Relaxed structures: KMnCl3

Films of KMnCl3 with (100) faces were cut to different thicknesses. Each has the bulk's composition, and bare surfaces. The in-plane lattice was held at the bulk's, and all atoms relaxed.

The (100) surface of KMnCl3 (P4/mbm), 3.4 Å film, spin-polarized, not the ground state, relaxed in HSE06 (VASP):
5
Lattice="7.0139 0 0 0 5.1401 0 0 0 15.7054" pbc="T T F"
Cl 4.975 0 6.734
Mn 0 0 7.853
Cl 0 2.57 7.853
K 3.507 2.57 7.853
Cl 2.039 0 8.971

The (100) surface of KMnCl3 (P4/mbm), 3.4 Å film, spin-polarized, not the ground state, relaxed in PBEsol (VASP):
5
Lattice="6.8773 0 0 0 5.0558 0 0 0 15.7054" pbc="T T F"
Cl 4.88 0 6.741
Mn 0 0 7.853
Cl 0 2.528 7.853
K 3.439 2.528 7.853
Cl 1.998 0 8.964

The (100) surface of KMnCl3 (P4/mbm), 3.4 Å film, spin-polarized, not the ground state, relaxed in r2SCAN (VASP):
5
Lattice="6.9552 0 0 0 5.1175 0 0 0 15.7054" pbc="T T F"
Cl 4.929 0 6.727
Mn 0 0 7.853
Cl 0 2.559 7.853
K 3.478 2.559 7.853
Cl 2.026 0 8.978

The (100) surface of KMnCl3 (P4/mbm), 6.9 Å film, spin-polarized, not the ground state, relaxed in HSE06 (VASP):
10
Lattice="7.0139 0 0 0 5.1401 0 0 0 19.1441" pbc="T T F"
Cl 5.273 0 6.503
K 3.719 2.57 7.408
Mn 6.673 0 8.381
Cl 2.121 0 8.494
Cl 6.763 2.57 8.511
Cl 3.256 2.57 10.633
Cl 5.628 0 10.65
Mn 3.166 0 10.763
K 0.212 2.57 11.736
Cl 1.766 0 12.641

The (100) surface of KMnCl3 (P4/mbm), 6.9 Å film, spin-polarized, not the ground state, relaxed in PBEsol (VASP):
10
Lattice="6.8773 0 0 0 5.0558 0 0 0 19.1441" pbc="T T F"
Cl 5.194 0 6.564
K 3.651 2.528 7.459
Mn 6.524 0 8.438
Cl 2.071 0 8.483
Cl 6.63 2.528 8.555
Cl 3.192 2.528 10.589
Mn 3.086 0 10.706
Cl 5.51 0 10.661
K 0.212 2.528 11.685
Cl 1.755 0 12.58

The (100) surface of KMnCl3 (P4/mbm), 6.9 Å film, spin-polarized, not the ground state, relaxed in r2SCAN (VASP):
10
Lattice="6.9552 0 0 0 5.1175 0 0 0 19.1441" pbc="T T F"
Cl 5.234 0 6.52
K 3.682 2.559 7.432
Mn 6.611 0 8.399
Cl 2.109 0 8.484
Cl 6.708 2.559 8.529
Cl 3.23 2.559 10.615
Mn 3.133 0 10.745
Cl 5.586 0 10.66
K 0.204 2.559 11.712
Cl 1.756 0 12.624
